Relaxed structures from a DFT study of TiH(NH)F adsorbed on N/Ti-terminated TiN(100)

They can include metastable forms and reference structures, such as a clean host or a free molecule. Learned potentials proposed many of the starting structures, and made any amorphous part.

A slab (FH2N49Ti49), relaxed in rev-vdW-DF2 with the first 48 atoms held:
101
Lattice="10.7848 0 0 -4.148 9.9552 0 0 0 22.5" pbc="T T F"
N 0.01 0 6
Ti 2.084 0.415 6
N 4.158 0.83 6
Ti 6.232 1.244 6
N 8.306 1.659 6
Ti -0.405 2.074 6
N 1.669 2.489 6
Ti 3.743 2.904 6
N 5.817 3.318 6
Ti 7.891 3.733 6
N -0.82 4.148 6
Ti 1.254 4.563 6
N 3.328 4.978 6
Ti 5.402 5.392 6
N 7.476 5.807 6
Ti -1.234 6.222 6
N 0.84 6.637 6
Ti 2.914 7.052 6
N 4.988 7.466 6
Ti 7.062 7.881 6
N -1.649 8.296 6
Ti 0.425 8.711 6
N 2.499 9.126 6
Ti 4.573 9.54 6
Ti 0.01 0 8.115
N 2.084 0.415 8.115
Ti 4.158 0.83 8.115
N 6.232 1.244 8.115
Ti 8.306 1.659 8.115
N -0.405 2.074 8.115
Ti 1.669 2.489 8.115
N 3.743 2.904 8.115
Ti 5.817 3.318 8.115
N 7.891 3.733 8.115
Ti -0.82 4.148 8.115
N 1.254 4.563 8.115
Ti 3.328 4.978 8.115
N 5.402 5.392 8.115
Ti 7.476 5.807 8.115
N -1.234 6.222 8.115
Ti 0.84 6.637 8.115
N 2.914 7.052 8.115
Ti 4.988 7.466 8.115
N 7.062 7.881 8.115
Ti -1.649 8.296 8.115
N 0.425 8.711 8.115
Ti 2.499 9.126 8.115
N 4.573 9.54 8.115
N 0.009 -0.001 10.236
Ti 2.085 0.414 10.22
Ti 6.224 1.273 10.216
N 8.303 1.66 10.24
Ti -0.405 2.07 10.214
N 1.674 2.492 10.248
Ti 7.851 3.719 10.23
N -0.825 4.149 10.241
Ti 1.284 4.569 10.228
N 3.33 4.974 10.242
Ti 5.381 5.361 10.226
N 7.474 5.806 10.243
Ti -1.226 6.227 10.21
N 0.84 6.635 10.239
Ti 2.911 7.026 10.222
N 4.988 7.463 10.241
Ti 7.066 7.886 10.214
N -1.649 8.294 10.239
Ti 0.421 8.706 10.217
N 2.5 9.126 10.239
Ti 4.576 9.549 10.21
N 4.16 0.833 10.255
Ti 3.766 2.922 10.34
N 5.816 3.317 10.265
Ti 8.318 1.644 12.23
Ti 1.586 2.467 12.242
Ti -0.835 4.16 12.225
Ti 7.476 5.82 12.232
Ti 0.822 6.641 12.234
Ti 5.002 7.482 12.226
Ti -1.662 8.288 12.234
Ti 2.515 9.114 12.223
Ti -4.139 9.941 12.231
Ti 4.175 0.753 12.257
N 6.247 1.212 12.335
Ti 3.308 5.058 12.327
N 5.419 5.424 12.327
N 2.078 0.408 12.376
N -0.411 2.07 12.38
Ti 5.894 3.328 12.437
N 7.915 3.738 12.386
N 1.229 4.563 12.365
N -1.238 6.223 12.377
N 2.911 7.067 12.377
N 7.061 7.881 12.382
N 0.424 8.707 12.384
N 4.573 9.537 12.378
N 3.726 2.902 12.465
H 3.36 4.831 14.262
Ti 3.855 3.105 14.421
N 5.662 3.251 14.508
H 6.444 3.09 15.147
F 2.744 2.138 15.497

A slab (FH2N49Ti49), relaxed in rev-vdW-DF2 with the first 48 atoms held:
101
Lattice="10.7848 0 0 -4.148 9.9552 0 0 0 22.5" pbc="T T F"
N 0.01 0 6
Ti 2.084 0.415 6
N 4.158 0.83 6
Ti 6.232 1.244 6
N 8.306 1.659 6
Ti -0.405 2.074 6
N 1.669 2.489 6
Ti 3.743 2.904 6
N 5.817 3.318 6
Ti 7.891 3.733 6
N -0.82 4.148 6
Ti 1.254 4.563 6
N 3.328 4.978 6
Ti 5.402 5.392 6
N 7.476 5.807 6
Ti -1.234 6.222 6
N 0.84 6.637 6
Ti 2.914 7.052 6
N 4.988 7.466 6
Ti 7.062 7.881 6
N -1.649 8.296 6
Ti 0.425 8.711 6
N 2.499 9.126 6
Ti 4.573 9.54 6
Ti 0.01 0 8.115
N 2.084 0.415 8.115
Ti 4.158 0.83 8.115
N 6.232 1.244 8.115
Ti 8.306 1.659 8.115
N -0.405 2.074 8.115
Ti 1.669 2.489 8.115
N 3.743 2.904 8.115
Ti 5.817 3.318 8.115
N 7.891 3.733 8.115
Ti -0.82 4.148 8.115
N 1.254 4.563 8.115
Ti 3.328 4.978 8.115
N 5.402 5.392 8.115
Ti 7.476 5.807 8.115
N -1.234 6.222 8.115
Ti 0.84 6.637 8.115
N 2.914 7.052 8.115
Ti 4.988 7.466 8.115
N 7.062 7.881 8.115
Ti -1.649 8.296 8.115
N 0.425 8.711 8.115
Ti 2.499 9.126 8.115
N 4.573 9.54 8.115
N 0.007 -0.001 10.244
Ti 2.112 0.404 10.236
N 4.159 0.829 10.23
Ti 6.217 1.213 10.229
N 8.305 1.658 10.244
Ti -0.398 2.073 10.209
N 1.669 2.484 10.238
Ti 3.742 2.884 10.218
N 5.819 3.317 10.239
Ti 7.896 3.736 10.212
N -0.819 4.148 10.238
Ti 1.253 4.56 10.214
N 3.331 4.98 10.236
Ti 5.405 5.401 10.209
N 7.476 5.808 10.238
Ti -1.236 6.237 10.224
N 0.841 6.64 10.247
Ti 2.905 7.083 10.215
N 4.988 7.469 10.241
Ti 7.076 7.884 10.226
Ti 4.539 9.529 10.231
N -1.646 8.298 10.262
Ti 0.435 8.726 10.321
N 2.496 9.123 10.274
Ti -0.004 0.013 12.231
Ti 8.305 1.67 12.235
Ti 1.651 2.497 12.229
Ti 5.835 3.339 12.225
Ti -0.83 4.138 12.228
Ti 3.346 4.968 12.22
Ti 7.476 5.792 12.232
Ti 0.864 6.556 12.245
Ti 5.002 7.452 12.229
Ti 4.144 0.931 12.303
N 6.251 1.274 12.337
N 2.928 7.021 12.334
Ti -1.74 8.264 12.326
N 2.061 0.424 12.36
N -0.406 2.076 12.378
N 3.742 2.928 12.374
N 7.893 3.733 12.381
N 1.256 4.56 12.383
N 5.404 5.39 12.378
N -1.233 6.205 12.365
N 7.046 7.875 12.388
N 0.415 8.725 12.39
Ti 2.571 9.132 12.444
N 4.586 9.544 12.402
H 4.234 0.726 14.226
Ti 0.401 8.926 14.308
F -1.354 8.199 14.587
N 2.2 8.908 14.564
H 3.031 8.675 15.112

A slab (FH2N49Ti49), relaxed in rev-vdW-DF2 with the first 48 atoms held:
101
Lattice="10.7848 0 0 -4.148 9.9552 0 0 0 22.5" pbc="T T F"
N 0.01 0 6
Ti 2.084 0.415 6
N 4.158 0.83 6
Ti 6.232 1.244 6
N 8.306 1.659 6
Ti -0.405 2.074 6
N 1.669 2.489 6
Ti 3.743 2.904 6
N 5.817 3.318 6
Ti 7.891 3.733 6
N -0.82 4.148 6
Ti 1.254 4.563 6
N 3.328 4.978 6
Ti 5.402 5.392 6
N 7.476 5.807 6
Ti -1.234 6.222 6
N 0.84 6.637 6
Ti 2.914 7.052 6
N 4.988 7.466 6
Ti 7.062 7.881 6
N -1.649 8.296 6
Ti 0.425 8.711 6
N 2.499 9.126 6
Ti 4.573 9.54 6
Ti 0.01 0 8.115
N 2.084 0.415 8.115
Ti 4.158 0.83 8.115
N 6.232 1.244 8.115
Ti 8.306 1.659 8.115
N -0.405 2.074 8.115
Ti 1.669 2.489 8.115
N 3.743 2.904 8.115
Ti 5.817 3.318 8.115
N 7.891 3.733 8.115
Ti -0.82 4.148 8.115
N 1.254 4.563 8.115
Ti 3.328 4.978 8.115
N 5.402 5.392 8.115
Ti 7.476 5.807 8.115
N -1.234 6.222 8.115
Ti 0.84 6.637 8.115
N 2.914 7.052 8.115
Ti 4.988 7.466 8.115
N 7.062 7.881 8.115
Ti -1.649 8.296 8.115
N 0.425 8.711 8.115
Ti 2.499 9.126 8.115
N 4.573 9.54 8.115
Ti 2.085 0.419 10.213
N 4.158 0.829 10.239
Ti 6.229 1.256 10.229
N 8.305 1.659 10.244
Ti -0.409 2.08 10.21
N 1.669 2.489 10.235
Ti 3.756 2.905 10.219
Ti 7.869 3.754 10.229
N -0.825 4.147 10.238
Ti 1.255 4.56 10.21
N 3.336 4.981 10.242
N 7.479 5.809 10.25
Ti -1.269 6.21 10.226
N 0.837 6.638 10.236
Ti 2.945 7.058 10.22
Ti 7.037 7.856 10.223
N -1.651 8.298 10.24
Ti 0.435 8.717 10.208
N 2.5 9.128 10.241
Ti 4.571 9.513 10.228
N -4.14 9.953 10.242
N 5.817 3.318 10.266
Ti 5.43 5.403 10.342
N 4.99 7.461 10.259
Ti 0.021 0.01 12.229
Ti 4.143 0.821 12.232
Ti 8.321 1.648 12.23
Ti 1.664 2.474 12.224
Ti -0.806 4.132 12.226
Ti 3.246 4.964 12.228
Ti 0.826 6.649 12.219
Ti -1.643 8.317 12.227
Ti 2.482 9.131 12.235
Ti 5.817 3.24 12.333
N 7.913 3.703 12.341
N 7.074 7.918 12.325
N 2.081 0.416 12.382
N 6.229 1.23 12.386
N -0.406 2.072 12.379
N 3.722 2.898 12.354
N 1.251 4.561 12.379
N 5.41 5.39 12.431
Ti 7.569 5.846 12.392
N -1.197 6.231 12.372
N 2.887 7.05 12.36
Ti 4.957 7.526 12.36
N 0.421 8.713 12.377
N 4.568 9.549 12.391
H 4.869 7.084 14.349
Ti 5.674 5.413 14.358
N 7.414 5.839 14.468
F 5.429 3.547 14.634
H 8.221 5.596 15.05

A slab (FH2N49Ti49), relaxed in rev-vdW-DF2 with the first 48 atoms held:
101
Lattice="10.7848 0 0 -4.148 9.9552 0 0 0 22.5" pbc="T T F"
N 0.01 0 6
Ti 2.084 0.415 6
N 4.158 0.83 6
Ti 6.232 1.244 6
N 8.306 1.659 6
Ti -0.405 2.074 6
N 1.669 2.489 6
Ti 3.743 2.904 6
N 5.817 3.318 6
Ti 7.891 3.733 6
N -0.82 4.148 6
Ti 1.254 4.563 6
N 3.328 4.978 6
Ti 5.402 5.392 6
N 7.476 5.807 6
Ti -1.234 6.222 6
N 0.84 6.637 6
Ti 2.914 7.052 6
N 4.988 7.466 6
Ti 7.062 7.881 6
N -1.649 8.296 6
Ti 0.425 8.711 6
N 2.499 9.126 6
Ti 4.573 9.54 6
Ti 0.01 0 8.115
N 2.084 0.415 8.115
Ti 4.158 0.83 8.115
N 6.232 1.244 8.115
Ti 8.306 1.659 8.115
N -0.405 2.074 8.115
Ti 1.669 2.489 8.115
N 3.743 2.904 8.115
Ti 5.817 3.318 8.115
N 7.891 3.733 8.115
Ti -0.82 4.148 8.115
N 1.254 4.563 8.115
Ti 3.328 4.978 8.115
N 5.402 5.392 8.115
Ti 7.476 5.807 8.115
N -1.234 6.222 8.115
Ti 0.84 6.637 8.115
N 2.914 7.052 8.115
Ti 4.988 7.466 8.115
N 7.062 7.881 8.115
Ti -1.649 8.296 8.115
N 0.425 8.711 8.115
Ti 2.499 9.126 8.115
N 4.573 9.54 8.115
Ti 2.087 0.42 10.217
N 4.16 0.83 10.239
Ti 6.238 1.215 10.228
N 8.305 1.653 10.248
Ti -0.404 2.074 10.22
N 1.671 2.49 10.239
Ti 3.741 2.894 10.21
N 5.815 3.323 10.241
Ti 7.895 3.735 10.214
N -0.819 4.149 10.236
Ti 1.251 4.557 10.214
N 3.328 4.98 10.243
Ti 5.4 5.435 10.23
N 7.474 5.809 10.24
Ti -1.241 6.216 10.21
N 0.843 6.637 10.241
Ti 2.935 7.083 10.226
Ti 7.032 7.877 10.216
N -1.649 8.295 10.239
Ti 0.447 8.723 10.222
N 2.503 9.125 10.242
N 4.989 7.468 10.265
Ti 4.565 9.512 10.34
N -4.14 9.952 10.255
Ti 4.147 0.844 12.234
Ti 8.294 1.745 12.242
Ti 1.671 2.503 12.234
Ti 5.8 3.328 12.225
Ti -0.807 4.154 12.231
Ti 3.316 4.973 12.232
Ti 7.495 5.803 12.23
Ti 0.831 6.617 12.226
Ti -1.632 8.285 12.223
Ti 0.088 0.014 12.256
N 2.891 7.024 12.327
N 7.097 7.88 12.335
Ti 2.416 9.113 12.327
N 2.087 0.416 12.384
N 6.222 1.268 12.365
N -0.401 2.082 12.376
N 3.741 2.906 12.377
N 7.892 3.74 12.38
N 1.255 4.563 12.382
N 5.407 5.368 12.387
N -1.232 6.223 12.378
Ti 5.009 7.392 12.436
N 0.41 8.707 12.378
N 4.568 9.557 12.464
H 2.647 9.153 14.263
Ti 4.431 9.359 14.421
N 4.99 7.635 14.508
H 5.441 6.975 15.146
F 9.051 0.804 15.489
